Relaxed structures from a DFT study of SiBrCl3 adsorbed on Si-terminated TiSi(210) (axes b < c < a)

They can include metastable forms and reference structures, such as a clean host or a free molecule. Learned potentials proposed many of the starting structures, and made any amorphous part.

A slab (BrCl3Si33Ti32), relaxed in rev-vdW-DF2 with the first 36 atoms held:
69
Lattice="10.9641 0 0 -4.5495 8.8918 0 0 0 27.5" pbc="T T F"
Si -0.157 1.901 6
Si 4.657 3.206 6
Si -2.432 6.347 6
Si 2.382 7.652 6
Ti 2.087 3.151 6.142
Ti 6.984 4.295 6.142
Ti -0.188 7.597 6.142
Ti 4.709 8.741 6.142
Ti 1.447 0.019 6.636
Ti 6.344 1.162 6.636
Ti -0.828 4.465 6.636
Ti 4.069 5.608 6.636
Si 3.774 1.107 6.778
Si 8.588 2.413 6.778
Si 1.499 5.553 6.778
Si 6.313 6.859 6.778
Si 8.401 0.67 8.426
Si 2.251 1.975 8.426
Si 6.126 5.116 8.426
Si -0.024 6.421 8.426
Ti -0.319 1.92 8.568
Ti 4.578 3.064 8.568
Ti -2.594 6.366 8.568
Ti 2.303 7.51 8.568
Ti 7.73 3.234 9.062
Ti 1.663 4.377 9.062
Ti 5.455 7.68 9.062
Ti -0.612 8.823 9.062
Si 6.182 1.181 9.204
Si -0.907 4.322 9.204
Si 3.907 5.627 9.204
Si -3.182 8.768 9.204
Si -0.155 0.744 10.852
Si 3.72 3.885 10.852
Si -2.43 5.19 10.852
Si 1.445 8.331 10.852
Ti 8.228 0.7 11.035
Ti 2.173 1.82 11.037
Ti 5.955 5.143 11.044
Ti -0.101 6.267 11.037
Ti 5.322 1.999 11.505
Ti -0.748 3.14 11.498
Ti 3.042 6.447 11.511
Ti -3.026 7.586 11.508
Si 1.52 4.344 11.622
Si 5.343 7.588 11.63
Si -0.756 8.789 11.623
Si 7.622 3.133 11.652
Ti 1.308 8.36 13.349
Ti -0.213 0.633 13.36
Ti 3.587 3.924 13.352
Ti -2.494 5.085 13.351
Si 1.311 2.728 13.524
Si 6.174 3.922 13.529
Si -0.967 7.169 13.526
Si 3.896 8.373 13.508
Ti 2.929 0.821 13.762
Ti 0.669 5.277 13.761
Ti 5.589 6.353 13.77
Ti 7.868 1.913 13.859
Si -0.928 3.208 14.147
Si 5.204 1.84 14.158
Si 2.962 6.292 14.192
Si -3.209 7.622 14.182
Cl 7.586 1.626 16.536
Cl -0.209 0.611 17.027
Si 9.267 1.784 17.77
Br -1.067 3.884 17.926
Cl 8.683 1.09 19.595

A slab (BrCl3Si33Ti32), relaxed in rev-vdW-DF2 with the first 36 atoms held:
69
Lattice="10.9641 0 0 -4.5495 8.8918 0 0 0 27.5" pbc="T T F"
Si -0.157 1.901 6
Si 4.657 3.206 6
Si -2.432 6.347 6
Si 2.382 7.652 6
Ti 2.087 3.151 6.142
Ti 6.984 4.295 6.142
Ti -0.188 7.597 6.142
Ti 4.709 8.741 6.142
Ti 1.447 0.019 6.636
Ti 6.344 1.162 6.636
Ti -0.828 4.465 6.636
Ti 4.069 5.608 6.636
Si 3.774 1.107 6.778
Si 8.588 2.413 6.778
Si 1.499 5.553 6.778
Si 6.313 6.859 6.778
Si 8.401 0.67 8.426
Si 2.251 1.975 8.426
Si 6.126 5.116 8.426
Si -0.024 6.421 8.426
Ti -0.319 1.92 8.568
Ti 4.578 3.064 8.568
Ti -2.594 6.366 8.568
Ti 2.303 7.51 8.568
Ti 7.73 3.234 9.062
Ti 1.663 4.377 9.062
Ti 5.455 7.68 9.062
Ti -0.612 8.823 9.062
Si 6.182 1.181 9.204
Si -0.907 4.322 9.204
Si 3.907 5.627 9.204
Si -3.182 8.768 9.204
Si -0.155 0.744 10.852
Si 3.72 3.885 10.852
Si -2.43 5.19 10.852
Si 1.445 8.331 10.852
Ti 8.229 0.696 11.037
Ti 2.174 1.821 11.045
Ti 5.955 5.143 11.036
Ti -0.1 6.264 11.034
Ti 5.316 1.997 11.509
Ti -0.746 3.144 11.504
Ti 3.043 6.446 11.501
Ti -3.023 7.585 11.51
Si 7.618 3.137 11.624
Si 1.518 4.349 11.65
Si 5.346 7.583 11.624
Si -0.752 8.786 11.628
Ti -2.491 5.067 13.349
Ti -0.204 0.617 13.352
Ti 3.596 3.902 13.351
Ti 1.319 8.356 13.359
Si 1.31 2.713 13.525
Si 6.179 3.915 13.525
Si -0.962 7.156 13.507
Si 3.91 8.359 13.523
Ti 2.94 0.817 13.77
Ti 7.857 1.895 13.762
Ti 5.602 6.348 13.762
Ti 0.673 5.262 13.859
Si 5.233 1.836 14.182
Si -0.948 3.146 14.157
Si 2.988 6.268 14.153
Si -3.199 7.617 14.191
Br 0.214 5.15 16.613
Cl 1.375 8.44 17.066
Cl 3.41 5.916 17.9
Si 1.481 6.564 17.853
Cl 0.706 6.553 19.74

A slab (BrCl3Si33Ti32), relaxed in rev-vdW-DF2 with the first 36 atoms held:
69
Lattice="10.9641 0 0 -4.5495 8.8918 0 0 0 27.5" pbc="T T F"
Si -0.157 1.901 6
Si 4.657 3.206 6
Si -2.432 6.347 6
Si 2.382 7.652 6
Ti 2.087 3.151 6.142
Ti 6.984 4.295 6.142
Ti -0.188 7.597 6.142
Ti 4.709 8.741 6.142
Ti 1.447 0.019 6.636
Ti 6.344 1.162 6.636
Ti -0.828 4.465 6.636
Ti 4.069 5.608 6.636
Si 3.774 1.107 6.778
Si 8.588 2.413 6.778
Si 1.499 5.553 6.778
Si 6.313 6.859 6.778
Si 8.401 0.67 8.426
Si 2.251 1.975 8.426
Si 6.126 5.116 8.426
Si -0.024 6.421 8.426
Ti -0.319 1.92 8.568
Ti 4.578 3.064 8.568
Ti -2.594 6.366 8.568
Ti 2.303 7.51 8.568
Ti 7.73 3.234 9.062
Ti 1.663 4.377 9.062
Ti 5.455 7.68 9.062
Ti -0.612 8.823 9.062
Si 6.182 1.181 9.204
Si -0.907 4.322 9.204
Si 3.907 5.627 9.204
Si -3.182 8.768 9.204
Si -0.155 0.744 10.852
Si 3.72 3.885 10.852
Si -2.43 5.19 10.852
Si 1.445 8.331 10.852
Ti 8.23 0.697 11.036
Ti 2.175 1.818 11.034
Ti 5.954 5.142 11.037
Ti -0.101 6.267 11.045
Ti 5.318 2 11.501
Ti -0.748 3.139 11.51
Ti 3.041 6.443 11.508
Ti -3.02 7.59 11.504
Si 7.62 3.137 11.624
Si 1.522 4.34 11.628
Si 5.344 7.583 11.624
Si -0.757 8.795 11.65
Ti -0.216 0.621 13.349
Ti 3.594 3.91 13.36
Ti -2.479 5.063 13.352
Ti 1.321 8.347 13.351
Si 1.313 2.71 13.507
Si 6.185 3.914 13.523
Si -0.964 7.159 13.525
Si 3.904 8.361 13.525
Ti 7.877 1.902 13.762
Ti 0.665 5.263 13.77
Ti 5.583 6.341 13.762
Ti 2.948 0.816 13.859
Si 5.263 1.822 14.152
Si -0.924 3.172 14.191
Si 2.958 6.282 14.182
Si -3.223 7.593 14.158
Br 2.495 0.705 16.614
Cl 3.649 3.999 17.054
Si 3.761 2.125 17.847
Cl 5.693 1.482 17.895
Cl 2.989 2.119 19.735

A slab (BrCl3Si33Ti32), relaxed in rev-vdW-DF2 with the first 36 atoms held:
69
Lattice="10.9641 0 0 -4.5495 8.8918 0 0 0 27.5" pbc="T T F"
Si -0.157 1.901 6
Si 4.657 3.206 6
Si -2.432 6.347 6
Si 2.382 7.652 6
Ti 2.087 3.151 6.142
Ti 6.984 4.295 6.142
Ti -0.188 7.597 6.142
Ti 4.709 8.741 6.142
Ti 1.447 0.019 6.636
Ti 6.344 1.162 6.636
Ti -0.828 4.465 6.636
Ti 4.069 5.608 6.636
Si 3.774 1.107 6.778
Si 8.588 2.413 6.778
Si 1.499 5.553 6.778
Si 6.313 6.859 6.778
Si 8.401 0.67 8.426
Si 2.251 1.975 8.426
Si 6.126 5.116 8.426
Si -0.024 6.421 8.426
Ti -0.319 1.92 8.568
Ti 4.578 3.064 8.568
Ti -2.594 6.366 8.568
Ti 2.303 7.51 8.568
Ti 7.73 3.234 9.062
Ti 1.663 4.377 9.062
Ti 5.455 7.68 9.062
Ti -0.612 8.823 9.062
Si 6.182 1.181 9.204
Si -0.907 4.322 9.204
Si 3.907 5.627 9.204
Si -3.182 8.768 9.204
Si -0.155 0.744 10.852
Si 3.72 3.885 10.852
Si -2.43 5.19 10.852
Si 1.445 8.331 10.852
Ti 8.231 0.695 11.037
Ti 2.175 1.817 11.035
Ti 5.955 5.141 11.035
Ti -0.1 6.266 11.045
Ti 5.317 1.999 11.507
Ti -0.748 3.14 11.506
Ti 3.043 6.442 11.513
Ti -3.019 7.59 11.499
Si 7.621 3.136 11.623
Si 1.522 4.339 11.626
Si 5.345 7.583 11.625
Si -0.756 8.794 11.652
Ti -2.481 5.066 13.349
Ti -0.214 0.619 13.357
Ti 3.595 3.909 13.35
Ti 1.324 8.344 13.354
Si 1.312 2.71 13.507
Si 6.185 3.913 13.522
Si -0.961 7.159 13.532
Si 3.905 8.356 13.53
Ti 7.876 1.901 13.76
Ti 0.67 5.262 13.771
Ti 5.588 6.339 13.759
Ti 2.943 0.814 13.863
Si -3.216 7.595 14.145
Si 5.268 1.823 14.165
Si -0.928 3.178 14.181
Si 2.966 6.271 14.194
Br 2.988 1.207 16.648
Cl 10.516 0.559 17.095
Si 1.397 0.128 17.841
Cl -2.808 7.014 17.793
Cl 1.54 0.808 19.758

A slab (BrCl3Si33Ti32), relaxed in rev-vdW-DF2 with the first 36 atoms held:
69
Lattice="10.9641 0 0 -4.5495 8.8918 0 0 0 27.5" pbc="T T F"
Si -0.157 1.901 6
Si 4.657 3.206 6
Si -2.432 6.347 6
Si 2.382 7.652 6
Ti 2.087 3.151 6.142
Ti 6.984 4.295 6.142
Ti -0.188 7.597 6.142
Ti 4.709 8.741 6.142
Ti 1.447 0.019 6.636
Ti 6.344 1.162 6.636
Ti -0.828 4.465 6.636
Ti 4.069 5.608 6.636
Si 3.774 1.107 6.778
Si 8.588 2.413 6.778
Si 1.499 5.553 6.778
Si 6.313 6.859 6.778
Si 8.401 0.67 8.426
Si 2.251 1.975 8.426
Si 6.126 5.116 8.426
Si -0.024 6.421 8.426
Ti -0.319 1.92 8.568
Ti 4.578 3.064 8.568
Ti -2.594 6.366 8.568
Ti 2.303 7.51 8.568
Ti 7.73 3.234 9.062
Ti 1.663 4.377 9.062
Ti 5.455 7.68 9.062
Ti -0.612 8.823 9.062
Si 6.182 1.181 9.204
Si -0.907 4.322 9.204
Si 3.907 5.627 9.204
Si -3.182 8.768 9.204
Si -0.155 0.744 10.852
Si 3.72 3.885 10.852
Si -2.43 5.19 10.852
Si 1.445 8.331 10.852
Ti 8.23 0.697 11.044
Ti 2.174 1.821 11.037
Ti 5.954 5.145 11.033
Ti -0.102 6.266 11.038
Ti 5.317 2.001 11.511
Ti -0.751 3.14 11.507
Ti 3.048 6.445 11.506
Ti -3.023 7.586 11.5
Si 7.618 3.142 11.629
Si 1.519 4.343 11.623
Si -0.755 8.79 11.623
Si 5.348 7.579 11.651
Ti 3.583 3.914 13.349
Ti -0.218 0.638 13.351
Ti -2.487 5.079 13.359
Ti 1.312 8.371 13.353
Si 1.307 2.723 13.526
Si 6.172 3.926 13.506
Si -0.964 7.174 13.524
Si 3.898 8.369 13.524
Ti 2.943 0.831 13.763
Ti 7.863 1.907 13.771
Ti 0.653 5.266 13.763
Ti 5.594 6.36 13.858
Si 5.236 1.846 14.191
Si -0.935 3.175 14.181
Si 2.928 6.287 14.159
Si -3.203 7.653 14.151
Br 5.239 6.061 16.615
Cl -2.376 5.088 17.067
Si 7.128 6.272 17.851
Cl -3.238 8.218 17.891
Cl 6.669 5.656 19.741
